Relaxed point defects in Zn2AlO2N (Pca21)

Each is one defect in a periodic cell, named by the atoms that it adds and removes. Nearby atoms may have rearranged, and its site needn't be the most stable one. Unless it was free, the lattice is the bulk crystal's, which may come from another functional.

Al in place of one O atom (Al17N16O31Zn32, charge -3), loosely relaxed in r2SCAN+rVV10:
96
Lattice="-10.9684 0 0 -5.4842 9.5769 0 -5.4842 0 -10.2203" pbc="T T T"
Zn -10.438 3.96 -10.174
Zn -13.233 5.538 -10.163
Zn -16.062 7.248 -10.165
Al -13.248 8.803 -10.211
Zn -18.612 5.559 -10.088
N -4.954 0.602 -8.38
N -10.451 0.729 -8.39
N -18.667 8.962 -8.366
N -13.221 8.822 -8.349
O -7.923 2.136 -8.228
O -13.246 2.254 -8.181
O -10.418 3.94 -8.196
O -13.11 5.589 -8.201
O -8.189 5.783 -8.222
O -10.653 7.328 -8.229
O -16.093 7.484 -8.162
Al -16.297 4.281 -8.063
Al -8.746 0.662 -7.69
Al -14.203 0.795 -7.683
Zn -5.939 2.149 -7.663
Zn -11.325 2.314 -7.68
Zn -14.167 7.173 -7.7
Zn -8.779 7.499 -7.683
Al -11.493 8.811 -7.693
Al -16.951 8.956 -7.682
Zn -8.423 3.951 -7.626
Zn -11.267 5.574 -7.628
Zn -14.095 3.975 -7.511
Zn -17.316 6.087 -7.255
N -14.258 0.667 -5.809
N -8.779 0.652 -5.818
N -17.008 8.92 -5.811
N -11.509 8.882 -5.822
O -11.337 2.239 -5.632
O -8.641 3.941 -5.629
O -11.306 5.623 -5.641
O -14.075 7.322 -5.629
O -8.613 7.334 -5.636
O -5.901 2.177 -5.525
O -13.919 3.954 -5.465
Zn -15.969 4.027 -5.426
O -16.952 5.777 -5.208
Al -10.49 0.728 -5.124
Al -5.011 0.705 -5.094
Zn -13.285 2.204 -5.088
Zn -7.81 2.235 -5.134
Zn -10.519 3.939 -5.11
Zn -13.197 5.663 -5.068
Zn -10.545 7.338 -5.121
Al -18.724 8.841 -5.111
Al -13.23 8.84 -5.128
Zn -7.887 5.595 -4.987
Zn -15.974 7.412 -5.042
N -10.411 0.649 -3.267
N -13.15 8.883 -3.259
N -4.922 0.647 -3.23
O -5.064 3.937 -3.241
N -7.671 8.874 -3.247
O -13.331 2.225 -3.058
O -7.844 2.226 -3.095
O -10.583 3.94 -3.141
O -13.316 5.633 -3.104
O -10.569 7.328 -3.111
O -7.895 5.607 -3.028
O -16.026 7.335 -3.004
Zn -5.94 5.568 -2.661
Al -8.684 0.714 -2.57
Zn -11.39 2.228 -2.625
Zn -5.871 2.282 -2.629
Zn -8.701 3.916 -2.562
Zn -14.194 3.967 -2.596
Zn -11.429 5.616 -2.605
Al -11.428 8.827 -2.552
Al -3.2 0.709 -2.544
Zn -14.091 7.315 -2.509
Zn -8.646 7.32 -2.508
Al -16.915 8.828 -2.542
N -8.759 0.663 -0.706
N -3.266 0.657 -0.688
O -11.343 2.162 -0.657
O -11.355 5.626 -0.7
N -6.031 8.847 -0.685
N -11.496 8.872 -0.691
O -5.836 2.262 -0.562
O -8.56 3.914 -0.641
O -3.101 3.968 -0.605
O -5.869 5.549 -0.631
O -14.063 7.296 -0.501
O -8.607 7.277 -0.497
Zn -10.477 3.889 -0.056
Zn -5.062 7.243 -0.051
Al -10.499 0.696 -0.024
Al -5.005 0.733 -0.031
Zn -7.789 2.25 0
Zn -2.284 2.268 -0.012
Al -13.231 8.831 -0.009

Al in place of one O atom (Al17N16O31Zn32, charge +2, atomic moments summing to 0.6 μB), loosely relaxed in r2SCAN+rVV10:
96
Lattice="-10.9684 0 0 -5.4842 9.5769 0 -5.4842 0 -10.2203" pbc="T T T"
Zn -13.297 2.281 -10.197
Zn -16.004 7.341 -10.211
Zn -10.62 7.331 -10.211
Zn -10.486 3.94 -10.131
Zn -13.239 5.58 -10.119
Zn -15.986 3.953 -9.933
Al -7.44 3.861 -9.038
N -10.438 0.674 -8.376
N -4.942 0.754 -8.373
N -18.659 8.859 -8.383
N -13.169 8.941 -8.383
O -13.362 2.3 -8.153
O -10.691 4.003 -8.174
O -7.817 5.381 -8.214
O -16.083 7.234 -8.179
O -10.577 7.326 -8.184
O -7.967 2.455 -8.136
O -13.37 5.6 -8.148
Al -14.166 0.724 -7.684
Al -8.694 0.796 -7.707
Zn -11.434 2.221 -7.672
Zn -5.596 2.48 -7.674
Zn -8.603 7.247 -7.727
Zn -14.121 7.362 -7.669
Al -16.917 8.799 -7.695
Al -11.435 8.887 -7.691
Zn -16.628 5.401 -7.615
Zn -11.521 5.688 -7.569
Zn -14.293 3.983 -7.54
Zn -9.096 4.043 -7.189
N -14.236 0.673 -5.814
N -8.742 0.716 -5.842
N -16.97 8.88 -5.835
N -11.494 8.898 -5.833
O -5.832 2.304 -5.676
O -16.826 5.561 -5.667
O -8.572 7.264 -5.696
O -11.335 2.269 -5.623
O -11.35 5.613 -5.602
O -14.075 7.313 -5.621
O -14.049 3.984 -5.53
O -8.637 3.991 -5.396
Al -10.473 0.722 -5.153
Al -5.014 0.743 -5.16
Zn -16.035 7.3 -5.155
Al -18.706 8.809 -5.171
Al -13.226 8.864 -5.154
Zn -13.277 2.231 -5.125
Zn -7.768 2.245 -5.094
Zn -10.512 7.345 -5.143
Zn -4.981 3.956 -4.989
Zn -7.694 5.649 -4.985
Zn -13.22 5.661 -4.994
Zn -10.582 3.958 -4.944
N -10.4 0.648 -3.285
N -4.97 0.695 -3.297
N -13.157 8.911 -3.286
N -7.68 8.852 -3.304
O -7.828 2.283 -3.057
O -16.093 7.284 -3.103
O -10.553 7.331 -3.098
O -13.311 2.232 -2.981
O -10.565 3.981 -3.015
O -5.047 3.975 -3.01
O -7.803 5.585 -3.022
O -13.279 5.631 -2.945
Al -3.249 0.651 -2.654
Zn -14.176 7.39 -2.659
Al -8.675 0.746 -2.579
Zn -11.286 2.235 -2.634
Zn -14.138 3.951 -2.589
Al -16.924 8.828 -2.598
Al -11.439 8.841 -2.592
Zn -5.896 2.249 -2.549
Zn -11.33 5.656 -2.508
Zn -8.615 7.3 -2.545
Zn -8.682 3.951 -2.444
Zn -5.938 5.618 -2.447
N -3.352 0.566 -0.774
N -8.748 0.719 -0.708
N -11.523 8.868 -0.716
N -6.035 8.913 -0.719
Zn -2.219 2.026 -0.562
O -11.29 2.267 -0.589
O -14.184 7.405 -0.576
O -5.846 2.28 -0.509
O -8.7 3.972 -0.45
O -11.313 5.599 -0.513
O -5.859 5.574 -0.478
O -8.587 7.263 -0.506
Zn -13.194 5.858 -0.378
O -2.968 3.947 -0.335
Al -10.473 0.734 -0.029
Al -5.044 0.718 -0.02
Al -7.762 8.801 -0.022
Al -13.249 8.878 -0.03

Al in place of one O atom (Al17N16O31Zn32, charge +4, atomic moments summing to 0.5 μB), loosely relaxed in r2SCAN+rVV10:
96
Lattice="-10.9684 0 0 -5.4842 9.5769 0 -5.4842 0 -10.2203" pbc="T T T"
Al -16.017 0.802 -10.183
Zn -13.25 2.27 -10.189
Zn -16.081 7.258 -10.179
Zn -10.612 7.374 -10.185
Zn -13.174 5.616 -10.06
Zn -10.47 3.954 -10.05
Al -18.08 4.006 -9.312
N -10.418 0.714 -8.371
N -18.652 8.861 -8.371
N -13.157 8.932 -8.373
N -4.936 0.69 -8.335
O -7.758 2.507 -8.278
O -7.71 5.302 -8.167
O -16.054 7.303 -8.174
O -13.366 2.283 -8.144
O -10.63 3.994 -8.075
O -13.36 5.593 -8.083
O -10.574 7.272 -8.144
Zn -8.576 7.208 -7.781
Al -14.174 0.703 -7.662
Al -8.668 0.805 -7.733
Al -16.909 8.847 -7.689
Al -11.428 8.829 -7.675
Zn -11.417 2.235 -7.642
Zn -5.827 2.215 -7.57
Zn -14.12 7.379 -7.646
Zn -14.177 3.941 -7.527
Zn -16.801 5.637 -7.545
Zn -11.478 5.649 -7.481
Zn -8.881 3.954 -7.3
N -8.738 0.741 -5.865
N -14.249 0.665 -5.797
N -16.974 8.898 -5.832
N -11.507 8.895 -5.821
O -8.568 7.273 -5.731
O -11.358 2.275 -5.558
O -5.847 2.285 -5.614
O -16.794 5.582 -5.626
O -14.099 7.341 -5.598
O -14.115 3.969 -5.546
O -8.617 3.987 -5.411
O -11.39 5.596 -5.408
Al -10.468 0.72 -5.157
Zn -10.47 7.385 -5.18
Al -18.706 8.812 -5.164
Al -5.014 0.725 -5.123
Zn -13.314 2.223 -5.131
Zn -7.773 2.228 -5.064
Zn -13.342 5.66 -5.061
Zn -16.055 7.338 -5.113
Al -13.23 8.884 -5.143
Zn -10.501 3.911 -4.992
Zn -5.037 3.947 -4.962
Zn -7.693 5.677 -5.03
N -10.406 0.664 -3.271
N -4.979 0.683 -3.271
N -13.169 8.935 -3.273
N -7.684 8.856 -3.297
O -7.799 2.245 -3.064
O -7.767 5.67 -3.08
O -16.119 7.308 -3.082
O -10.549 7.342 -3.085
O -13.344 2.233 -2.975
O -5.099 3.985 -2.997
Zn -11.385 5.666 -3.033
O -13.324 5.621 -2.876
Zn -11.403 2.205 -2.782
O -10.528 3.963 -2.842
Zn -14.239 7.468 -2.676
Al -3.264 0.632 -2.638
Zn -8.443 3.976 -2.612
Al -16.945 8.847 -2.57
Al -11.456 8.841 -2.573
Al -8.692 0.761 -2.544
Zn -5.87 2.236 -2.506
Zn -14.22 3.906 -2.544
Zn -8.618 7.322 -2.508
Zn -5.93 5.645 -2.396
N -3.386 0.504 -0.772
Zn -13.236 5.849 -0.775
N -8.804 0.766 -0.676
Zn -10.312 3.975 -0.718
N -11.555 8.818 -0.697
N -6.06 8.963 -0.696
O -8.449 3.998 -0.59
O -14.2 7.423 -0.582
O -5.811 2.277 -0.481
O -8.646 7.222 -0.473
Zn -2.38 2.006 -0.435
O -2.969 3.957 -0.367
O -5.811 5.598 -0.438
O -11.469 2.467 -0.198
Al -5.065 0.685 -0.012
O -11.532 5.283 -0.006
Al -7.787 8.77 -0.007
Al -13.289 8.886 -0.013

Al in place of one O atom (Al17N16O31Zn32, charge -2, atomic moments summing to 0.6 μB), loosely relaxed in r2SCAN+rVV10:
96
Lattice="-10.9684 0 0 -5.4842 9.5769 0 -5.4842 0 -10.2203" pbc="T T T"
Zn -10.457 3.95 -10.172
Zn -13.217 5.562 -10.199
Zn -16.059 7.265 -10.182
Al -13.252 8.811 -10.218
Zn -18.64 5.572 -10.109
N -4.963 0.619 -8.379
N -10.467 0.71 -8.395
N -13.213 8.826 -8.354
N -18.678 8.955 -8.372
O -7.988 2.139 -8.254
O -13.258 2.271 -8.181
O -10.416 3.959 -8.194
O -13.082 5.645 -8.238
O -7.973 5.758 -8.171
O -10.604 7.321 -8.229
O -16.105 7.448 -8.165
Al -16.279 4.215 -8.041
Al -8.764 0.65 -7.696
Al -14.206 0.795 -7.687
Zn -6.048 2.106 -7.691
Zn -11.322 2.311 -7.686
Zn -14.163 7.193 -7.693
Zn -8.731 7.452 -7.681
Al -11.477 8.8 -7.699
Al -16.965 8.939 -7.688
Zn -8.452 3.944 -7.621
Zn -14.03 4.046 -7.582
Zn -11.263 5.589 -7.612
Zn -17.184 6.079 -7.168
N -14.259 0.674 -5.816
N -8.783 0.653 -5.824
N -17.01 8.909 -5.817
N -11.51 8.877 -5.827
O -11.343 2.25 -5.641
O -5.895 2.186 -5.553
O -8.636 3.954 -5.627
O -11.325 5.615 -5.635
O -14.082 7.313 -5.629
O -8.623 7.33 -5.635
O -13.978 3.965 -5.545
Zn -16.001 4.025 -5.33
O -16.959 5.795 -5.191
Al -10.499 0.732 -5.133
Al -5.012 0.706 -5.109
Zn -13.3 2.23 -5.114
Zn -7.811 2.236 -5.143
Zn -10.514 3.94 -5.101
Zn -13.214 5.646 -5.057
Zn -10.556 7.332 -5.113
Al -18.732 8.844 -5.12
Al -13.232 8.836 -5.136
Zn -7.901 5.609 -4.959
Zn -15.968 7.437 -5.003
N -10.419 0.651 -3.276
N -13.159 8.876 -3.267
N -7.673 8.876 -3.256
N -4.931 0.645 -3.243
O -5.072 3.939 -3.224
O -13.343 2.239 -3.078
O -7.846 2.222 -3.107
O -10.58 3.942 -3.132
O -13.309 5.611 -3.09
O -10.58 7.312 -3.097
O -7.89 5.612 -3.005
O -16.022 7.337 -2.988
Al -8.69 0.71 -2.577
Al -3.206 0.712 -2.563
Zn -11.399 2.228 -2.633
Zn -5.881 2.269 -2.627
Zn -8.694 3.911 -2.569
Zn -14.205 3.959 -2.561
Zn -11.423 5.603 -2.564
Zn -5.939 5.577 -2.634
Al -11.437 8.824 -2.56
Zn -14.084 7.308 -2.511
Zn -8.651 7.332 -2.512
Al -16.921 8.833 -2.542
N -8.766 0.664 -0.71
N -3.275 0.656 -0.706
O -11.348 2.176 -0.66
N -11.503 8.869 -0.697
N -6.036 8.857 -0.685
O -5.84 2.26 -0.564
O -8.532 3.924 -0.649
O -3.109 3.973 -0.578
O -11.343 5.599 -0.638
O -5.849 5.557 -0.623
O -14.062 7.286 -0.494
O -8.616 7.283 -0.498
Zn -10.429 3.87 -0.052
Zn -5.068 7.262 -0.054
Al -10.505 0.706 -0.028
Al -5.01 0.729 -0.037
Zn -7.793 2.244 -0.003
Zn -2.292 2.257 -0.034
Al -13.237 8.833 -0.013

Al in place of one N atom (Al17N15O32Zn32, charge +2), loosely relaxed in r2SCAN+rVV10:
96
Lattice="-10.9684 0 0 -5.4842 9.5769 0 -5.4842 0 -10.2203" pbc="T T T"
Al -10.491 0.764 -10.199
Zn -13.282 2.293 -10.175
Zn -7.768 2.317 -10.207
Zn -15.982 3.992 -10.177
Zn -18.711 5.637 -10.156
Zn -13.227 5.607 -10.162
Zn -16.046 7.344 -10.202
Zn -10.513 7.338 -10.155
Zn -10.507 3.993 -10.138
Al -5.711 0.399 -9.017
N -18.618 8.859 -8.357
N -10.375 0.648 -8.326
N -12.941 8.975 -8.349
O -10.603 3.84 -8.172
O -16.033 4.088 -8.222
O -13.327 5.603 -8.196
O -7.788 5.607 -8.19
O -16.009 7.348 -8.157
O -13.407 2.182 -8.148
O -7.923 2.322 -8.148
O -10.546 6.983 -8.136
Zn -5.914 2.413 -7.759
Al -14.226 0.607 -7.663
Zn -14.099 7.311 -7.681
Al -8.658 0.771 -7.613
Zn -11.423 2.163 -7.632
Zn -14.195 3.939 -7.622
Zn -8.723 4.019 -7.625
Zn -11.511 5.389 -7.55
Zn -16.899 5.679 -7.584
Zn -8.604 7.285 -7.648
Al -16.891 8.841 -7.633
Al -11.357 8.357 -7.389
N -14.281 0.621 -5.811
N -8.743 0.655 -5.734
O -5.827 2.23 -5.719
O -14.11 3.969 -5.661
O -8.575 3.982 -5.658
O -14.074 7.292 -5.658
N -11.484 8.767 -5.655
N -16.974 8.893 -5.737
O -16.818 5.594 -5.615
O -11.389 5.596 -5.608
O -8.582 7.281 -5.598
O -11.35 2.246 -5.542
Zn -13.366 2.236 -5.205
Zn -7.754 2.279 -5.176
Al -10.481 0.731 -5.056
Al -5.029 0.704 -5.112
Zn -5.012 3.929 -5.057
Zn -10.439 3.98 -5.138
Zn -16.01 7.291 -5.11
Al -18.727 8.815 -5.093
Al -13.237 8.784 -5.072
Zn -13.259 5.589 -5.023
Zn -7.715 5.601 -5.025
Zn -10.476 7.209 -4.959
N -4.96 0.689 -3.245
O -13.436 2.288 -3.164
O -10.482 4.085 -3.179
N -13.143 8.83 -3.23
N -7.696 8.901 -3.208
N -10.417 0.742 -3.065
O -7.782 2.301 -3.139
O -5.092 3.978 -3.09
O -13.309 5.593 -3.06
O -7.8 5.624 -3.056
O -16.062 7.316 -3.034
O -10.549 7.305 -2.982
Zn -11.545 2.524 -2.924
Al -8.505 0.75 -2.65
Al -3.238 0.76 -2.562
Al -16.955 8.779 -2.587
Zn -5.857 2.275 -2.519
Zn -14.212 3.98 -2.46
Zn -8.65 3.966 -2.503
Zn -11.436 5.621 -2.467
Zn -5.937 5.6 -2.479
Zn -14.115 7.291 -2.509
Zn -8.627 7.299 -2.511
Al -11.409 8.834 -2.537
Al -10.452 1.029 -1.122
O -11.407 2.488 -0.878
N -8.695 0.744 -0.765
N -3.27 0.735 -0.684
N -11.494 8.924 -0.676
N -5.965 9.065 -0.595
O -5.86 2.292 -0.484
O -8.612 3.979 -0.533
O -3.152 4.003 -0.502
O -11.358 5.648 -0.514
O -5.866 5.661 -0.512
O -14.099 7.343 -0.496
O -8.57 7.337 -0.461
Al -13.231 8.866 -0.01
Al -7.801 8.88 -0.031

Al in place of one N atom (Al17N15O32Zn32, charge +4), loosely relaxed in r2SCAN+rVV10:
96
Lattice="-10.9684 0 0 -5.4842 9.5769 0 -5.4842 0 -10.2203" pbc="T T T"
Al -10.492 0.75 -10.203
Zn -13.255 2.329 -10.21
Zn -13.255 5.611 -10.216
Al -18.721 8.888 -10.219
Zn -15.968 3.994 -10.15
Zn -18.71 5.635 -10.145
Al -11.257 9.186 -8.611
N -10.377 0.631 -8.327
O -10.413 3.801 -8.251
N -13.093 8.819 -8.296
N -18.717 8.935 -8.341
O -7.711 2.185 -8.188
O -13.299 2.326 -8.164
O -16.033 3.912 -8.185
O -7.881 5.634 -8.183
O -13.226 5.725 -8.184
O -16.246 7.279 -8.195
O -10.707 7.466 -8.166
Zn -11.33 5.353 -7.911
Zn -14.395 7.313 -7.913
Zn -5.728 2.09 -7.745
Al -8.651 0.733 -7.608
Al -14.1 0.811 -7.619
Zn -11.34 2.19 -7.62
Zn -8.539 3.891 -7.645
Zn -14.16 4.037 -7.613
Zn -16.979 5.523 -7.594
Zn -8.658 7.339 -7.618
Al -16.958 8.86 -7.635
Al -12.111 7.532 -6.853
O -11.434 5.926 -5.959
O -13.807 7.382 -5.858
N -14.234 0.698 -5.791
N -8.758 0.749 -5.729
O -5.825 2.252 -5.706
O -14.076 4.016 -5.663
O -8.604 4.049 -5.685
N -11.488 8.848 -5.738
N -16.943 8.941 -5.736
O -11.332 2.338 -5.567
O -16.766 5.616 -5.633
O -8.536 7.328 -5.604
Zn -10.488 4.121 -5.22
Al -5.012 0.732 -5.133
Zn -13.316 2.3 -5.124
Zn -7.758 2.352 -5.148
Zn -4.99 3.925 -5.065
Zn -16.035 7.325 -5.115
Al -18.694 8.867 -5.079
Al -10.482 0.81 -5.028
Zn -13.242 5.614 -5.039
Zn -7.681 5.631 -5.036
Al -13.218 8.956 -5.035
Zn -10.366 7.409 -4.927
N -4.942 0.695 -3.262
O -10.548 4.114 -3.26
N -13.162 8.905 -3.214
N -7.683 8.909 -3.195
O -13.367 2.299 -3.106
O -7.808 2.337 -3.115
O -5.062 3.984 -3.096
O -13.295 5.639 -3.116
O -7.802 5.643 -3.067
N -10.438 0.753 -3.013
O -16.05 7.32 -3.033
O -10.568 7.326 -2.99
Zn -11.462 2.489 -2.754
Al -8.569 0.806 -2.586
Al -3.226 0.774 -2.557
Zn -5.865 2.278 -2.567
Al -16.944 8.8 -2.565
Zn -14.168 4.002 -2.506
Zn -8.703 4 -2.544
Zn -11.443 5.641 -2.467
Zn -5.938 5.583 -2.505
Zn -14.084 7.331 -2.543
Zn -8.629 7.319 -2.513
Al -11.421 8.874 -2.533
Al -10.475 0.912 -0.806
N -3.273 0.713 -0.68
N -8.689 0.758 -0.712
O -11.377 2.398 -0.663
N -11.512 8.929 -0.674
O -8.631 3.994 -0.559
O -5.855 2.262 -0.523
O -3.084 4 -0.546
O -11.368 5.603 -0.521
O -5.869 5.567 -0.487
O -14.065 7.343 -0.51
O -8.63 7.313 -0.461
N -5.985 8.938 -0.476
Zn -4.988 7.221 -0.133
Zn -10.635 7.326 -0.051
Zn -2.304 2.285 -0.013
Zn -4.943 3.893 -0.028
Al -7.846 8.85 -0.008

Al in place of one N atom (Al17N15O32Zn32, charge +6), loosely relaxed in r2SCAN+rVV10:
96
Lattice="-10.9684 0 0 -5.4842 9.5769 0 -5.4842 0 -10.2203" pbc="T T T"
Al -10.406 0.732 -10.194
Zn -13.292 2.273 -10.194
Zn -7.838 2.31 -10.212
Zn -10.5 3.842 -10.178
Zn -16.046 4.008 -10.171
Zn -13.345 5.541 -10.182
Zn -15.924 7.281 -10.193
Al -13.202 8.851 -10.178
Zn -18.749 5.636 -10.11
Al -20.721 8.681 -9.722
N -18.687 8.906 -8.424
N -10.422 0.683 -8.311
O -10.375 7.841 -8.306
N -13.188 8.912 -8.308
O -13.274 2.337 -8.174
O -7.874 2.263 -8.171
O -16.044 3.961 -8.202
O -10.552 3.976 -8.22
O -7.818 5.623 -8.158
O -13.329 5.661 -8.221
O -16.081 7.304 -8.151
Al -8.709 0.754 -7.583
Zn -11.279 2.288 -7.606
Zn -14.185 4.009 -7.609
Zn -8.718 4 -7.608
Zn -11.552 5.44 -7.606
Zn -16.911 5.621 -7.579
Zn -14.186 7.306 -7.617
Al -16.863 8.826 -7.629
Al -13.732 0.809 -7.503
Zn -8.534 7.29 -7.542
Zn -6.172 2.644 -7.448
Al -11.683 8.568 -7.43
N -14.264 0.684 -5.809
N -8.778 0.697 -5.693
O -8.598 3.947 -5.658
O -14.071 4.014 -5.67
O -11.356 5.665 -5.722
N -17.003 8.911 -5.735
N -11.525 8.877 -5.695
O -5.865 2.257 -5.61
O -16.852 5.575 -5.606
O -14.095 7.315 -5.576
O -8.6 7.313 -5.6
O -11.362 2.289 -5.545
Al -5.018 0.745 -5.09
Zn -13.343 2.313 -5.1
Zn -15.913 3.954 -5.054
Zn -10.466 4.034 -5.107
Zn -7.781 5.594 -5.067
Zn -16.04 7.277 -5.149
Al -7.781 8.825 -5.062
Al -10.512 0.775 -5.045
Zn -7.822 2.28 -5.015
Zn -13.208 5.622 -5.015
Zn -10.512 7.292 -5.042
Al -13.272 8.84 -5.026
N -4.922 0.673 -3.251
O -10.552 4.075 -3.154
N -13.137 8.857 -3.159
N -7.709 8.892 -3.215
O -13.41 2.281 -3.106
O -5.038 3.871 -3.119
O -7.929 5.597 -3.113
O -10.559 7.286 -3.067
N -10.449 0.748 -2.999
O -7.828 2.268 -2.977
O -13.292 5.583 -3.05
O -16.092 7.227 -2.955
Zn -11.546 2.522 -2.802
Zn -6.098 5.356 -2.72
Al -16.969 8.768 -2.677
Al -8.581 0.721 -2.571
Zn -14.079 7.263 -2.622
Al -11.35 8.817 -2.575
Al -3.22 0.746 -2.531
Zn -5.86 2.213 -2.515
Zn -8.737 3.956 -2.471
Zn -8.65 7.303 -2.518
Zn -14.194 3.98 -2.444
Zn -11.425 5.65 -2.441
Al -10.601 0.942 -1.023
Zn -5.317 6.945 -0.829
N -3.194 0.693 -0.663
O -6.054 5.299 -0.675
N -11.327 8.864 -0.713
N -8.836 0.586 -0.552
O -11.434 2.392 -0.642
N -5.881 8.845 -0.622
O -5.891 2.175 -0.49
O -8.707 3.896 -0.511
O -3.158 4.024 -0.489
O -11.408 5.666 -0.479
O -8.505 7.313 -0.492
O -14.2 7.44 -0.399
Al -12.97 8.857 -0.081

Al in place of one N atom (Al17N15O32Zn32, charge +3, atomic moments summing to 0.5 μB), loosely relaxed in r2SCAN+rVV10:
96
Lattice="-10.9684 0 0 -5.4842 9.5769 0 -5.4842 0 -10.2203" pbc="T T T"
Al -10.501 0.754 -10.199
Zn -13.264 2.296 -10.195
Zn -15.97 3.984 -10.172
Zn -10.506 3.986 -10.161
Zn -18.719 5.642 -10.161
Zn -13.222 5.596 -10.164
Zn -16.063 7.32 -10.218
Zn -10.511 7.326 -10.176
Al -5.847 0.416 -9.043
N -18.659 8.892 -8.355
N -12.964 8.974 -8.376
N -10.382 0.656 -8.323
O -13.366 2.238 -8.159
O -7.829 2.272 -8.176
O -10.553 3.853 -8.189
O -16.017 4.041 -8.213
O -13.29 5.634 -8.193
O -7.795 5.607 -8.197
O -10.539 7.068 -8.152
O -16.05 7.343 -8.169
Al -14.164 0.7 -7.651
Zn -14.16 7.292 -7.683
Al -8.669 0.769 -7.614
Zn -11.39 2.193 -7.619
Zn -5.854 2.391 -7.641
Zn -14.165 3.982 -7.612
Zn -8.675 3.983 -7.64
Zn -11.452 5.408 -7.579
Zn -16.907 5.647 -7.601
Zn -8.592 7.291 -7.635
Al -16.912 8.85 -7.634
Al -11.473 8.326 -7.377
N -14.284 0.647 -5.814
N -8.749 0.666 -5.739
O -5.834 2.244 -5.666
O -14.103 3.981 -5.655
O -8.585 3.976 -5.674
O -14.072 7.306 -5.674
N -11.49 8.787 -5.665
N -16.979 8.901 -5.737
O -16.816 5.597 -5.635
O -11.37 5.607 -5.634
O -8.581 7.288 -5.603
O -11.35 2.256 -5.537
Zn -13.356 2.255 -5.174
Zn -7.774 2.286 -5.15
Al -10.486 0.739 -5.054
Al -5.03 0.711 -5.102
Zn -10.444 3.986 -5.112
Zn -16.017 7.293 -5.117
Al -18.733 8.824 -5.1
Al -13.245 8.797 -5.068
Zn -4.998 3.953 -5.042
Zn -13.239 5.606 -5.041
Zn -7.715 5.595 -5.048
Zn -10.473 7.224 -4.971
N -4.959 0.68 -3.243
N -13.139 8.829 -3.235
N -7.703 8.899 -3.214
N -10.414 0.74 -3.051
O -13.421 2.287 -3.132
O -7.779 2.31 -3.132
O -5.091 3.984 -3.085
O -10.502 4.057 -3.144
O -13.303 5.607 -3.08
O -7.803 5.616 -3.08
O -16.065 7.319 -3.036
O -10.555 7.298 -2.996
Zn -11.538 2.496 -2.85
Al -8.486 0.754 -2.654
Al -3.243 0.755 -2.562
Al -16.965 8.778 -2.6
Zn -5.848 2.276 -2.528
Zn -14.208 4.002 -2.485
Zn -8.651 3.971 -2.501
Zn -11.441 5.622 -2.468
Zn -5.945 5.603 -2.487
Zn -14.116 7.295 -2.514
Zn -8.633 7.285 -2.538
Al -11.409 8.825 -2.533
Al -10.419 0.962 -1.112
N -8.668 0.742 -0.774
N -3.282 0.717 -0.686
O -11.385 2.377 -0.713
N -11.496 8.909 -0.67
N -5.982 9.049 -0.575
O -5.849 2.285 -0.493
O -8.612 3.975 -0.532
O -3.149 4.01 -0.522
O -11.365 5.617 -0.513
O -5.866 5.656 -0.516
O -14.1 7.345 -0.498
O -8.591 7.303 -0.482
Al -7.837 8.841 -0.064
Zn -2.347 2.321 -0.021
Al -13.233 8.866 -0.013

Al in place of one N atom (Al17N15O32Zn32, charge +5, atomic moments summing to 0.5 μB), loosely relaxed in r2SCAN+rVV10:
96
Lattice="-10.9684 0 0 -5.4842 9.5769 0 -5.4842 0 -10.2203" pbc="T T T"
Al -10.5 0.748 -10.21
Zn -15.957 3.997 -10.17
Zn -18.705 5.631 -10.152
Zn -13.25 5.622 -10.199
Al -11.318 9.047 -8.672
N -10.383 0.63 -8.332
O -10.418 3.793 -8.275
N -13.122 8.822 -8.311
N -18.703 8.919 -8.345
O -7.748 2.191 -8.202
O -13.286 2.346 -8.169
O -15.992 3.956 -8.197
O -7.869 5.633 -8.19
O -13.189 5.762 -8.156
O -16.236 7.28 -8.206
O -10.707 7.412 -8.166
Zn -11.289 5.361 -7.927
Zn -14.397 7.312 -7.908
Al -8.666 0.728 -7.607
Al -13.939 0.816 -7.574
Zn -11.313 2.197 -7.612
Zn -5.909 2.358 -7.609
Zn -8.573 3.916 -7.647
Zn -14.121 4.069 -7.612
Zn -16.975 5.553 -7.594
Zn -8.648 7.329 -7.617
Al -16.937 8.848 -7.634
Al -12.127 7.476 -6.837
O -11.424 5.91 -5.943
O -13.798 7.377 -5.852
N -14.233 0.705 -5.791
N -11.48 8.852 -5.787
N -8.763 0.756 -5.73
O -5.837 2.264 -5.662
O -14.08 4.014 -5.666
O -8.613 4.051 -5.69
N -16.942 8.935 -5.734
O -11.33 2.336 -5.562
O -16.77 5.617 -5.637
O -8.534 7.33 -5.611
Zn -10.495 4.127 -5.201
Al -5.014 0.729 -5.136
Zn -13.308 2.312 -5.112
Zn -7.798 2.362 -5.111
Zn -16.034 7.319 -5.107
Al -18.693 8.859 -5.071
Al -13.214 8.964 -5.052
Al -10.486 0.806 -5.024
Zn -4.976 3.951 -5.036
Zn -13.238 5.601 -5.027
Zn -7.686 5.628 -5.036
Zn -10.361 7.409 -4.935
N -4.944 0.688 -3.273
O -10.542 4.103 -3.241
N -13.154 8.906 -3.229
N -7.691 8.901 -3.192
O -13.367 2.296 -3.105
O -7.814 2.337 -3.097
O -5.061 3.979 -3.083
O -13.293 5.632 -3.113
O -7.803 5.639 -3.073
N -10.438 0.751 -2.991
O -16.045 7.313 -3.029
O -10.57 7.323 -3.006
Zn -11.469 2.493 -2.744
Al -8.559 0.798 -2.579
Al -3.232 0.771 -2.564
Zn -5.864 2.269 -2.569
Zn -14.071 7.329 -2.559
Al -16.948 8.789 -2.593
Zn -14.166 4.001 -2.502
Zn -8.699 4.005 -2.521
Zn -11.439 5.64 -2.473
Zn -5.947 5.576 -2.508
Zn -8.638 7.306 -2.516
Al -11.417 8.867 -2.538
Al -10.481 0.903 -0.853
N -3.284 0.717 -0.69
N -8.7 0.75 -0.696
N -11.512 8.925 -0.68
O -11.373 2.382 -0.623
O -5.861 2.254 -0.531
O -8.616 4.001 -0.539
O -3.088 4.003 -0.546
O -11.367 5.599 -0.528
O -5.876 5.559 -0.491
O -14.056 7.339 -0.521
O -8.635 7.306 -0.468
N -5.982 8.932 -0.453
Zn -4.97 7.195 -0.188
Zn -4.951 3.883 -0.054
Zn -10.637 7.322 -0.064
Zn -7.768 2.327 -0.003
Zn -2.317 2.286 -0.036
Al -13.232 8.88 -0.007
Al -7.872 8.851 -0.029
